Relaxed structures from a DFT study of these cases:
- a 2-atom Au cluster on TiN(111), with a full layer of NH in the places of the next N
- a single Au adatom on TiN(111), with a full layer of NH in the places of the next N
- a 3-atom Au cluster on TiN(111), with a full layer of NH in the places of the next N
- a 4-atom Au cluster on TiN(111), with a full layer of NH in the places of the next N
- a 5-atom Au cluster on TiN(111), with a full layer of NH in the places of the next N
- a 6-atom Au cluster on TiN(111), with a full layer of NH in the places of the next N

They can include metastable forms and reference structures, such as a clean host or a free molecule. Learned potentials proposed many of the starting structures, and made any amorphous part.

A slab (Au3H12N48O12Ti48), relaxed in r2SCAN+rVV10 with the first 48 atoms held:
123
Lattice="10.3475 0 0 -5.1737 8.9612 0 0 0 28.9" pbc="T T F"
O 1.725 0 2
O 6.898 0 2
O -0.862 1.494 2
O 4.311 1.494 2
O 1.725 2.987 2
O 6.898 2.987 2
O -0.862 4.481 2
O 4.311 4.481 2
O -3.449 5.974 2
O 1.725 5.974 2
O -0.862 7.468 2
O 4.311 7.468 2
Ti 3.449 0 2.95
Ti 8.623 0 2.95
Ti 0.862 1.494 2.95
Ti 6.036 1.494 2.95
Ti -1.725 2.987 2.95
Ti 3.449 2.987 2.95
Ti 0.862 4.481 2.95
Ti 6.036 4.481 2.95
Ti -1.725 5.974 2.95
Ti 3.449 5.974 2.95
Ti -4.312 7.468 2.95
Ti 0.862 7.468 2.95
N 0 0 4.17
N 5.174 0 4.17
N 2.587 1.494 4.17
N 7.761 1.494 4.17
N 0 2.987 4.17
N 5.174 2.987 4.17
N -2.587 4.481 4.17
N 2.587 4.481 4.17
N 0 5.974 4.17
N 5.174 5.974 4.17
N -2.587 7.468 4.17
N 2.587 7.468 4.17
Ti 1.725 0 5.389
Ti 6.898 0 5.389
Ti -0.862 1.494 5.389
Ti 4.311 1.494 5.389
Ti 1.725 2.987 5.389
Ti 6.898 2.987 5.389
Ti -0.862 4.481 5.389
Ti 4.311 4.481 5.389
Ti -3.449 5.974 5.389
Ti 1.725 5.974 5.389
Ti -0.862 7.468 5.389
Ti 4.311 7.468 5.389
N 3.448 0.003 6.607
N 0.861 1.494 6.606
N 6.035 1.494 6.606
N 3.448 2.991 6.606
N 8.622 2.984 6.607
N 0.859 4.481 6.609
N 6.041 4.481 6.606
N -1.724 5.974 6.607
N 3.447 5.974 6.603
N -4.307 7.467 6.606
N 0.859 7.467 6.609
N 3.448 8.957 6.606
Ti 5.172 0.005 7.829
Ti 2.582 1.507 7.823
Ti 7.756 1.48 7.822
Ti -0.002 2.982 7.828
Ti 5.176 2.988 7.812
Ti -2.578 4.482 7.825
Ti 2.587 4.491 7.826
Ti -0.015 5.974 7.83
Ti 5.163 5.974 7.797
Ti -2.578 7.465 7.825
Ti 2.587 7.458 7.825
Ti -5.172 8.96 7.812
N 1.721 0.005 9.035
N 6.897 0.004 9.045
N 4.308 1.496 9.048
N 9.482 1.492 9.048
N 1.723 2.984 9.045
N 6.895 2.982 9.035
N 4.305 4.483 9.037
N -3.421 5.974 9.043
N 1.731 5.974 9.048
N 4.305 7.465 9.037
N -0.866 4.488 9.06
N -0.866 7.461 9.06
Ti 0.869 4.441 10.238
Ti 6.025 4.497 10.247
Ti 0.87 7.507 10.239
Ti 6.025 7.453 10.246
Ti 8.615 0.008 10.277
Ti 0.847 1.481 10.304
Ti 6.021 1.508 10.304
Ti 3.442 2.98 10.277
Ti 8.616 2.997 10.285
Ti 3.472 5.975 10.328
Ti -1.732 8.953 10.285
Ti -1.694 5.974 10.363
N 5.171 0.012 11.341
N 2.58 1.493 11.347
N 7.754 1.494 11.347
N -0.002 2.976 11.341
N 5.17 2.997 11.34
N 7.733 4.457 11.329
N 5.192 5.974 11.334
N -2.614 7.493 11.329
N 5.17 8.952 11.34
N 2.579 4.483 11.354
N 2.579 7.466 11.354
N 0.048 5.975 11.467
H 0.918 5.967 12.012
H 7.564 4.489 12.343
H -2.786 7.46 12.343
H 2.59 1.474 12.362
H 7.764 1.514 12.362
H -0.025 3.064 12.354
H 5.187 3.088 12.353
H 2.631 4.432 12.369
H 5.407 5.975 12.395
H 2.63 7.516 12.369
H -0.024 8.885 12.354
H 5.187 8.86 12.353
Au -0.959 5.979 13.342
Au 6.656 5.978 14.087
Au -1.618 5.986 15.789

A slab (Au3H12N48O12Ti48, net moment 0.2 μB), relaxed in r2SCAN+rVV10 with the first 48 atoms held:
123
Lattice="10.3475 0 0 -5.1737 8.9612 0 0 0 28.9" pbc="T T F"
O 1.725 0 2
O 6.898 0 2
O -0.862 1.494 2
O 4.311 1.494 2
O 1.725 2.987 2
O 6.898 2.987 2
O -0.862 4.481 2
O 4.311 4.481 2
O -3.449 5.974 2
O 1.725 5.974 2
O -0.862 7.468 2
O 4.311 7.468 2
Ti 3.449 0 2.95
Ti 8.623 0 2.95
Ti 0.862 1.494 2.95
Ti 6.036 1.494 2.95
Ti -1.725 2.987 2.95
Ti 3.449 2.987 2.95
Ti 0.862 4.481 2.95
Ti 6.036 4.481 2.95
Ti -1.725 5.974 2.95
Ti 3.449 5.974 2.95
Ti -4.312 7.468 2.95
Ti 0.862 7.468 2.95
N 0 0 4.17
N 5.174 0 4.17
N 2.587 1.494 4.17
N 7.761 1.494 4.17
N 0 2.987 4.17
N 5.174 2.987 4.17
N -2.587 4.481 4.17
N 2.587 4.481 4.17
N 0 5.974 4.17
N 5.174 5.974 4.17
N -2.587 7.468 4.17
N 2.587 7.468 4.17
Ti 1.725 0 5.389
Ti 6.898 0 5.389
Ti -0.862 1.494 5.389
Ti 4.311 1.494 5.389
Ti 1.725 2.987 5.389
Ti 6.898 2.987 5.389
Ti -0.862 4.481 5.389
Ti 4.311 4.481 5.389
Ti -3.449 5.974 5.389
Ti 1.725 5.974 5.389
Ti -0.862 7.468 5.389
Ti 4.311 7.468 5.389
N 8.626 0.001 6.607
N 0.867 1.494 6.606
N 6.037 1.49 6.609
N -1.724 2.986 6.605
N 3.45 2.985 6.603
N 0.861 4.485 6.606
N 6.033 4.477 6.605
N -1.727 5.972 6.607
N 3.446 5.978 6.606
N -4.311 7.466 6.605
N 0.862 7.468 6.607
N -1.723 8.959 6.609
Ti 0.013 0.003 7.821
Ti 2.595 1.497 7.824
Ti 7.766 1.493 7.826
Ti 0 2.989 7.811
Ti 5.165 2.982 7.823
Ti 2.592 4.471 7.795
Ti 7.751 4.469 7.821
Ti -0.003 5.982 7.823
Ti 5.171 5.975 7.811
Ti -2.59 7.463 7.827
Ti 2.58 7.474 7.823
Ti 0.007 8.949 7.828
N -0.859 1.491 9.048
N 4.308 1.499 9.047
N 1.729 2.983 9.037
N 6.902 2.987 9.045
N -0.865 4.475 9.034
N 4.312 4.474 9.037
N 1.71 5.999 9.043
N 6.898 5.97 9.048
N 4.317 7.467 9.035
N -3.452 8.958 9.045
N -0.855 7.469 9.06
N 1.72 8.954 9.059
Ti 6.067 1.519 10.236
Ti 0.881 4.478 10.246
Ti 3.441 5.957 10.246
Ti -1.762 8.947 10.24
Ti 0.86 1.483 10.277
Ti -1.707 2.98 10.302
Ti 3.438 3.006 10.326
Ti 6.045 4.478 10.276
Ti -1.714 5.971 10.285
Ti 6.032 7.448 10.302
Ti 3.445 8.951 10.285
Ti 0.847 7.493 10.362
N 7.771 1.497 11.34
N 0.01 2.989 11.339
N -2.583 4.475 11.346
N 2.578 4.496 11.334
N -0.008 5.937 11.328
N 5.167 5.966 11.339
N -2.596 7.459 11.34
N 2.621 7.456 11.329
N 5.176 8.955 11.346
N 2.592 1.488 11.353
N 5.176 2.979 11.354
N 5.147 0.04 11.467
H 4.741 0.812 12.01
H 0.107 5.805 12.341
H 2.676 7.294 12.344
H 7.707 1.436 12.353
H 2.528 1.507 12.368
H 0.079 3.049 12.352
H 5.196 3.055 12.368
H -2.57 4.494 12.361
H 2.471 4.681 12.393
H 5.082 5.938 12.352
H -2.507 7.486 12.353
H 5.156 8.954 12.361
Au 0.464 8.124 13.342
Au 1.838 5.766 14.087
Au 0.778 7.548 15.79

A slab (Au3H12N48O12Ti48), relaxed in RPBE with the first 48 atoms held:
123
Lattice="10.3475 0 0 -5.1737 8.9612 0 0 0 28.9" pbc="T T F"
O 1.725 0 2
O 6.898 0 2
O -0.862 1.494 2
O 4.311 1.494 2
O 1.725 2.987 2
O 6.898 2.987 2
O -0.862 4.481 2
O 4.311 4.481 2
O -3.449 5.974 2
O 1.725 5.974 2
O -0.862 7.468 2
O 4.311 7.468 2
Ti 3.449 0 2.95
Ti 8.623 0 2.95
Ti 0.862 1.494 2.95
Ti 6.036 1.494 2.95
Ti -1.725 2.987 2.95
Ti 3.449 2.987 2.95
Ti 0.862 4.481 2.95
Ti 6.036 4.481 2.95
Ti -1.725 5.974 2.95
Ti 3.449 5.974 2.95
Ti -4.312 7.468 2.95
Ti 0.862 7.468 2.95
N 0 0 4.17
N 5.174 0 4.17
N 2.587 1.494 4.17
N 7.761 1.494 4.17
N 0 2.987 4.17
N 5.174 2.987 4.17
N -2.587 4.481 4.17
N 2.587 4.481 4.17
N 0 5.974 4.17
N 5.174 5.974 4.17
N -2.587 7.468 4.17
N 2.587 7.468 4.17
Ti 1.725 0 5.389
Ti 6.898 0 5.389
Ti -0.862 1.494 5.389
Ti 4.311 1.494 5.389
Ti 1.725 2.987 5.389
Ti 6.898 2.987 5.389
Ti -0.862 4.481 5.389
Ti 4.311 4.481 5.389
Ti -3.449 5.974 5.389
Ti 1.725 5.974 5.389
Ti -0.862 7.468 5.389
Ti 4.311 7.468 5.389
N 3.447 0 6.639
N 8.624 0.001 6.637
N 0.861 1.493 6.642
N 6.036 1.494 6.636
N -1.724 2.989 6.639
N 3.448 2.986 6.64
N 0.862 4.479 6.639
N 6.036 4.482 6.639
N -1.726 5.975 6.64
N 3.45 5.973 6.639
N -4.312 7.469 6.642
N 0.862 7.467 6.636
Ti 5.174 0.001 7.865
Ti 10.341 0.001 7.885
Ti 2.585 1.491 7.881
Ti 7.763 1.494 7.872
Ti -0.002 2.989 7.879
Ti 5.175 2.987 7.872
Ti -2.587 4.484 7.878
Ti 2.587 4.478 7.877
Ti 0 5.974 7.874
Ti 5.171 5.973 7.877
Ti -2.589 7.47 7.881
Ti 2.59 7.467 7.871
N 1.724 0.001 9.126
N 6.899 0.001 9.109
N 4.31 1.495 9.114
N 9.484 1.493 9.127
N 1.726 2.988 9.125
N 6.899 2.989 9.114
N -0.863 4.48 9.124
N 4.311 4.482 9.121
N -3.448 5.974 9.125
N 1.725 5.973 9.113
N -0.865 7.467 9.115
N 4.31 7.47 9.125
Ti 3.46 0 10.385
Ti 8.614 0.001 10.396
Ti 0.87 1.493 10.39
Ti 6.027 1.496 10.362
Ti 3.458 3.001 10.395
Ti 8.619 2.973 10.381
Ti 0.86 4.483 10.385
Ti 6.031 4.479 10.382
Ti -1.717 5.961 10.399
Ti 3.444 5.991 10.38
Ti -4.305 7.468 10.387
Ti 0.855 7.47 10.357
N 5.171 0 11.443
N 0.001 0.001 11.472
N 2.592 1.496 11.47
N 7.753 1.491 11.463
N 0.001 2.986 11.467
N 5.174 2.989 11.457
N 2.586 4.487 11.467
N 7.758 4.477 11.466
N 0.001 5.975 11.459
N 5.174 5.976 11.465
N -2.583 7.466 11.471
N 2.58 7.471 11.461
H 5.264 0 12.476
H 2.644 1.5 12.491
H 7.641 1.489 12.486
H 5.256 2.907 12.492
H -0.02 3.007 12.489
H 7.742 4.447 12.489
H 2.58 4.53 12.49
H 5.152 5.95 12.486
H 0.103 6.052 12.488
H -2.536 7.475 12.492
H 2.468 7.455 12.485
H 5.134 8.958 12.493
Au 0.986 8.901 14.742
Au 5.908 2.519 14.84
Au 1.197 6.317 14.816

A slab (Au3H12N48O12Ti48), relaxed in PBEsol with the first 48 atoms held:
123
Lattice="10.3475 0 0 -5.1737 8.9612 0 0 0 28.9" pbc="T T F"
O 1.725 0 2
O 6.898 0 2
O -0.862 1.494 2
O 4.311 1.494 2
O 1.725 2.987 2
O 6.898 2.987 2
O -0.862 4.481 2
O 4.311 4.481 2
O -3.449 5.974 2
O 1.725 5.974 2
O -0.862 7.468 2
O 4.311 7.468 2
Ti 3.449 0 2.95
Ti 8.623 0 2.95
Ti 0.862 1.494 2.95
Ti 6.036 1.494 2.95
Ti -1.725 2.987 2.95
Ti 3.449 2.987 2.95
Ti 0.862 4.481 2.95
Ti 6.036 4.481 2.95
Ti -1.725 5.974 2.95
Ti 3.449 5.974 2.95
Ti -4.312 7.468 2.95
Ti 0.862 7.468 2.95
N 0 0 4.17
N 5.174 0 4.17
N 2.587 1.494 4.17
N 7.761 1.494 4.17
N 0 2.987 4.17
N 5.174 2.987 4.17
N -2.587 4.481 4.17
N 2.587 4.481 4.17
N 0 5.974 4.17
N 5.174 5.974 4.17
N -2.587 7.468 4.17
N 2.587 7.468 4.17
Ti 1.725 0 5.389
Ti 6.898 0 5.389
Ti -0.862 1.494 5.389
Ti 4.311 1.494 5.389
Ti 1.725 2.987 5.389
Ti 6.898 2.987 5.389
Ti -0.862 4.481 5.389
Ti 4.311 4.481 5.389
Ti -3.449 5.974 5.389
Ti 1.725 5.974 5.389
Ti -0.862 7.468 5.389
Ti 4.311 7.468 5.389
N 3.446 0 6.59
N 8.625 0 6.588
N 0.862 1.493 6.594
N 6.036 1.494 6.587
N -1.723 2.989 6.59
N 3.447 2.986 6.591
N 0.863 4.48 6.591
N 6.037 4.482 6.591
N -1.725 5.976 6.591
N 3.45 5.972 6.59
N -4.311 7.468 6.593
N 0.862 7.467 6.588
Ti 5.171 0.001 7.782
Ti 10.344 0 7.802
Ti 2.585 1.492 7.801
Ti 7.764 1.493 7.785
Ti -0.001 2.99 7.798
Ti 5.173 2.987 7.788
Ti -2.585 4.485 7.796
Ti 2.587 4.477 7.796
Ti -0.002 5.973 7.792
Ti 5.172 5.973 7.796
Ti -2.588 7.469 7.801
Ti 2.591 7.467 7.786
N 1.727 0 9.019
N 6.901 0.001 8.993
N 4.308 1.496 9.007
N 9.484 1.491 9.014
N 1.728 2.989 9.019
N 6.899 2.988 8.995
N -0.863 4.482 9.016
N 4.309 4.481 9.012
N -3.445 5.974 9.017
N 1.726 5.972 8.999
N -0.867 7.465 9.008
N 4.31 7.471 9.015
Ti 0.87 1.493 10.247
Ti 6.029 1.495 10.211
Ti 8.618 2.971 10.232
Ti 0.859 4.485 10.245
Ti 6.032 4.479 10.232
Ti 3.444 5.994 10.237
Ti -4.304 7.468 10.244
Ti 0.856 7.47 10.207
Ti -1.71 8.96 10.249
Ti 8.612 0 10.258
Ti 3.461 3.002 10.262
Ti -1.717 5.956 10.271
N 0.003 0.001 11.3
N 5.177 -0.001 11.273
N 2.591 1.495 11.302
N 7.751 1.494 11.287
N 0 2.983 11.295
N 5.18 2.988 11.286
N 2.583 4.494 11.304
N 7.753 4.466 11.302
N 0.007 5.975 11.293
N 5.174 5.976 11.294
N -2.583 7.467 11.305
N 2.578 7.471 11.287
H 5.337 0.011 12.312
H 2.643 1.497 12.326
H 7.6 1.523 12.319
H 5.354 2.914 12.324
H -0.044 3.002 12.318
H 7.699 4.332 12.325
H 2.575 4.568 12.329
H 5.15 5.946 12.317
H 0.158 6.123 12.324
H 2.405 7.436 12.32
H -2.538 7.463 12.328
H 5.12 8.957 12.323
Au 6.42 0.27 14.233
Au 1.218 6.701 14.248
Au 6.464 2.801 14.26

A slab (Au3H12N48O12Ti48, net moment 0.7 μB), relaxed in RPBE with the first 48 atoms held:
123
Lattice="10.3475 0 0 -5.1737 8.9612 0 0 0 28.9" pbc="T T F"
O 1.725 0 2
O 6.898 0 2
O -0.862 1.494 2
O 4.311 1.494 2
O 1.725 2.987 2
O 6.898 2.987 2
O -0.862 4.481 2
O 4.311 4.481 2
O -3.449 5.974 2
O 1.725 5.974 2
O -0.862 7.468 2
O 4.311 7.468 2
Ti 3.449 0 2.95
Ti 8.623 0 2.95
Ti 0.862 1.494 2.95
Ti 6.036 1.494 2.95
Ti -1.725 2.987 2.95
Ti 3.449 2.987 2.95
Ti 0.862 4.481 2.95
Ti 6.036 4.481 2.95
Ti -1.725 5.974 2.95
Ti 3.449 5.974 2.95
Ti -4.312 7.468 2.95
Ti 0.862 7.468 2.95
N 0 0 4.17
N 5.174 0 4.17
N 2.587 1.494 4.17
N 7.761 1.494 4.17
N 0 2.987 4.17
N 5.174 2.987 4.17
N -2.587 4.481 4.17
N 2.587 4.481 4.17
N 0 5.974 4.17
N 5.174 5.974 4.17
N -2.587 7.468 4.17
N 2.587 7.468 4.17
Ti 1.725 0 5.389
Ti 6.898 0 5.389
Ti -0.862 1.494 5.389
Ti 4.311 1.494 5.389
Ti 1.725 2.987 5.389
Ti 6.898 2.987 5.389
Ti -0.862 4.481 5.389
Ti 4.311 4.481 5.389
Ti -3.449 5.974 5.389
Ti 1.725 5.974 5.389
Ti -0.862 7.468 5.389
Ti 4.311 7.468 5.389
N 8.626 0 6.641
N 0.866 1.494 6.639
N 6.037 1.491 6.641
N -1.723 2.986 6.638
N 3.449 2.988 6.636
N 0.861 4.485 6.641
N 6.034 4.478 6.638
N -1.726 5.971 6.641
N 3.446 5.978 6.641
N -4.311 7.466 6.638
N 0.861 7.47 6.641
N -1.723 8.959 6.641
Ti 2.595 1.499 7.882
Ti 7.765 1.493 7.88
Ti 0 2.99 7.873
Ti 5.165 2.983 7.881
Ti 2.591 4.473 7.867
Ti 7.757 4.468 7.883
Ti 0 5.984 7.887
Ti 5.171 5.975 7.873
Ti -2.588 7.464 7.881
Ti 2.578 7.473 7.887
Ti -5.162 8.959 7.882
Ti 0.003 8.956 7.89
N -0.859 1.493 9.12
N 4.311 1.495 9.124
N 1.729 2.988 9.117
N 6.902 2.985 9.117
N -0.862 4.478 9.116
N 4.309 4.477 9.117
N 1.711 5.999 9.128
N 6.897 5.971 9.12
N -0.854 7.468 9.135
N 4.314 7.466 9.116
N -3.449 8.958 9.118
N 1.721 8.954 9.134
Ti 6.072 1.519 10.325
Ti -1.763 8.944 10.331
Ti 0.864 1.488 10.366
Ti -1.71 2.982 10.394
Ti 3.448 2.989 10.399
Ti 0.868 4.481 10.352
Ti 6.041 4.477 10.366
Ti -1.721 5.97 10.372
Ti 3.445 5.97 10.353
Ti 6.034 7.453 10.393
Ti 3.451 8.957 10.373
Ti 0.842 7.505 10.466
N 2.593 1.488 11.473
N 7.775 1.501 11.461
N 0.008 2.986 11.463
N 5.176 2.977 11.474
N 2.585 4.484 11.462
N 7.762 4.475 11.466
N -0.007 5.947 11.458
N 5.171 5.966 11.463
N -2.602 7.458 11.461
N 2.614 7.461 11.459
N -5.17 8.958 11.466
N 5.153 0.028 11.625
H 4.726 0.852 12.079
H 10.335 0.001 12.486
H 7.709 1.447 12.478
H 2.528 1.483 12.493
H 0.043 3.012 12.482
H 5.216 3.043 12.493
H -2.581 4.493 12.486
H 2.535 4.57 12.487
H 0.058 5.889 12.482
H 5.132 5.95 12.483
H 2.628 7.379 12.484
H -2.519 7.488 12.478
Au 0.381 8.259 13.621
Au 1.639 6.107 14.849
Au 0.427 8.134 16.238

A slab (Au3H12N48O12Ti48), relaxed in PBEsol with the first 48 atoms held:
123
Lattice="10.3475 0 0 -5.1737 8.9612 0 0 0 28.9" pbc="T T F"
O 1.725 0 2
O 6.898 0 2
O -0.862 1.494 2
O 4.311 1.494 2
O 1.725 2.987 2
O 6.898 2.987 2
O -0.862 4.481 2
O 4.311 4.481 2
O -3.449 5.974 2
O 1.725 5.974 2
O -0.862 7.468 2
O 4.311 7.468 2
Ti 3.449 0 2.95
Ti 8.623 0 2.95
Ti 0.862 1.494 2.95
Ti 6.036 1.494 2.95
Ti -1.725 2.987 2.95
Ti 3.449 2.987 2.95
Ti 0.862 4.481 2.95
Ti 6.036 4.481 2.95
Ti -1.725 5.974 2.95
Ti 3.449 5.974 2.95
Ti -4.312 7.468 2.95
Ti 0.862 7.468 2.95
N 0 0 4.17
N 5.174 0 4.17
N 2.587 1.494 4.17
N 7.761 1.494 4.17
N 0 2.987 4.17
N 5.174 2.987 4.17
N -2.587 4.481 4.17
N 2.587 4.481 4.17
N 0 5.974 4.17
N 5.174 5.974 4.17
N -2.587 7.468 4.17
N 2.587 7.468 4.17
Ti 1.725 0 5.389
Ti 6.898 0 5.389
Ti -0.862 1.494 5.389
Ti 4.311 1.494 5.389
Ti 1.725 2.987 5.389
Ti 6.898 2.987 5.389
Ti -0.862 4.481 5.389
Ti 4.311 4.481 5.389
Ti -3.449 5.974 5.389
Ti 1.725 5.974 5.389
Ti -0.862 7.468 5.389
Ti 4.311 7.468 5.389
N 8.626 0 6.593
N 0.867 1.494 6.591
N 6.036 1.491 6.595
N -1.724 2.986 6.592
N 3.45 2.986 6.59
N 0.861 4.485 6.592
N 6.033 4.478 6.591
N -1.726 5.972 6.593
N 3.446 5.978 6.592
N -4.311 7.466 6.592
N 0.861 7.469 6.593
N -1.722 8.959 6.595
Ti 0.013 0.002 7.8
Ti 2.595 1.498 7.805
Ti 7.766 1.493 7.805
Ti 0.001 2.99 7.791
Ti 5.166 2.983 7.804
Ti 2.591 4.473 7.777
Ti 7.752 4.471 7.8
Ti -0.002 5.983 7.803
Ti 5.171 5.974 7.791
Ti -2.589 7.463 7.806
Ti 2.58 7.475 7.803
Ti 0.006 8.951 7.809
N -0.859 1.49 9.014
N 4.307 1.501 9.018
N 1.73 2.984 9.005
N 6.903 2.987 9.011
N -0.864 4.476 9.002
N 4.312 4.474 9.005
N 1.709 6.001 9.011
N 6.9 5.97 9.014
N -0.853 7.469 9.028
N 4.317 7.467 9.002
N -3.452 8.958 9.011
N 1.72 8.954 9.027
Ti 0.859 1.483 10.23
Ti 6.069 1.523 10.191
Ti 0.88 4.478 10.2
Ti 6.046 4.479 10.229
Ti -1.712 5.971 10.241
Ti 3.442 5.958 10.201
Ti -1.765 8.948 10.194
Ti 3.445 8.949 10.241
Ti -1.707 2.979 10.254
Ti 3.436 3.01 10.283
Ti 6.034 7.448 10.254
Ti 0.847 7.495 10.321
N 2.592 1.487 11.311
N 7.772 1.498 11.296
N 0.008 2.986 11.294
N 5.177 2.977 11.312
N -2.584 4.474 11.301
N 2.576 4.5 11.297
N -0.01 5.933 11.288
N 5.171 5.966 11.294
N -2.597 7.46 11.296
N 2.627 7.455 11.289
N -5.17 8.955 11.301
N 5.143 0.048 11.433
H 4.717 0.852 11.939
H 7.696 1.421 12.316
H 2.518 1.502 12.333
H 0.079 3.052 12.315
H 5.203 3.061 12.333
H -2.568 4.492 12.324
H 0.146 5.812 12.314
H 5.078 5.939 12.315
H 2.65 7.263 12.315
H -2.489 7.487 12.316
H 5.155 8.95 12.325
H 2.447 4.721 12.363
Au 0.478 8.108 13.242
Au 1.811 5.814 14.035
Au 0.754 7.598 15.717

A slab (Au4H12N48O12Ti48), relaxed in r2SCAN+rVV10 with the first 48 atoms held:
124
Lattice="10.3475 0 0 -5.1737 8.9612 0 0 0 28.9" pbc="T T F"
O 1.725 0 2
O 6.898 0 2
O -0.862 1.494 2
O 4.311 1.494 2
O 1.725 2.987 2
O 6.898 2.987 2
O -0.862 4.481 2
O 4.311 4.481 2
O -3.449 5.974 2
O 1.725 5.974 2
O -0.862 7.468 2
O 4.311 7.468 2
Ti 3.449 0 2.95
Ti 8.623 0 2.95
Ti 0.862 1.494 2.95
Ti 6.036 1.494 2.95
Ti -1.725 2.987 2.95
Ti 3.449 2.987 2.95
Ti 0.862 4.481 2.95
Ti 6.036 4.481 2.95
Ti -1.725 5.974 2.95
Ti 3.449 5.974 2.95
Ti -4.312 7.468 2.95
Ti 0.862 7.468 2.95
N 0 0 4.17
N 5.174 0 4.17
N 2.587 1.494 4.17
N 7.761 1.494 4.17
N 0 2.987 4.17
N 5.174 2.987 4.17
N -2.587 4.481 4.17
N 2.587 4.481 4.17
N 0 5.974 4.17
N 5.174 5.974 4.17
N -2.587 7.468 4.17
N 2.587 7.468 4.17
Ti 1.725 0 5.389
Ti 6.898 0 5.389
Ti -0.862 1.494 5.389
Ti 4.311 1.494 5.389
Ti 1.725 2.987 5.389
Ti 6.898 2.987 5.389
Ti -0.862 4.481 5.389
Ti 4.311 4.481 5.389
Ti -3.449 5.974 5.389
Ti 1.725 5.974 5.389
Ti -0.862 7.468 5.389
Ti 4.311 7.468 5.389
N 3.447 0.002 6.605
N 8.623 0.001 6.603
N 0.864 1.494 6.607
N 6.035 1.497 6.605
N -1.722 2.987 6.604
N 3.45 2.986 6.61
N 0.865 4.479 6.605
N 6.035 4.48 6.607
N -1.726 5.974 6.603
N 3.45 5.971 6.606
N 0.862 7.469 6.603
N 6.035 7.465 6.604
Ti 5.17 0.007 7.808
Ti 2.586 1.491 7.824
Ti 7.762 1.498 7.809
Ti 0.006 2.988 7.818
Ti 5.176 2.987 7.823
Ti -2.583 4.475 7.805
Ti 2.588 4.479 7.824
Ti 0.001 5.972 7.801
Ti 5.171 5.97 7.818
Ti -2.591 7.469 7.809
Ti 2.589 7.465 7.802
Ti -5.171 8.955 7.807
N 6.898 0.003 9.024
N -0.864 1.499 9.032
N 6.899 2.986 9.048
N -0.861 4.475 9.039
N 1.728 5.968 9.039
N 6.894 5.979 9.031
N -0.864 7.47 9.024
N 4.315 7.464 9.04
N -3.448 8.96 9.05
N 4.313 1.491 9.054
N 1.722 2.989 9.054
N 4.311 4.484 9.054
Ti 0.851 1.493 10.296
Ti 6.036 1.482 10.316
Ti 3.447 2.991 10.3
Ti 8.596 2.995 10.319
Ti 0.848 4.484 10.318
Ti 6.043 4.49 10.294
Ti -1.721 5.974 10.262
Ti 3.455 5.988 10.319
Ti -4.306 7.495 10.319
Ti 0.869 7.455 10.254
Ti -1.715 8.955 10.316
Ti 3.446 8.958 10.263
N 10.338 0.009 11.328
N 2.587 1.495 11.343
N 7.761 1.482 11.329
N 5.173 2.988 11.343
N -2.59 4.493 11.324
N -0.001 5.978 11.309
N -2.576 7.461 11.331
N 2.584 7.471 11.31
N 0.009 8.944 11.329
N -0.01 2.979 11.353
N 2.585 4.484 11.352
N 5.186 5.978 11.353
H -0.056 6.144 12.347
H 2.463 7.596 12.347
H 10.139 0.083 12.364
H 2.571 1.44 12.359
H 7.893 1.375 12.358
H -0.09 2.934 12.371
H 5.232 2.978 12.358
H 2.558 4.532 12.368
H -2.564 4.697 12.366
H 5.274 6.02 12.371
H -2.547 7.299 12.358
H 0.097 8.8 12.354
Au 9.172 0.753 14.203
Au -2.684 5.785 14.212
Au -0.448 7.104 14.233
Au 1.764 8.393 14.235
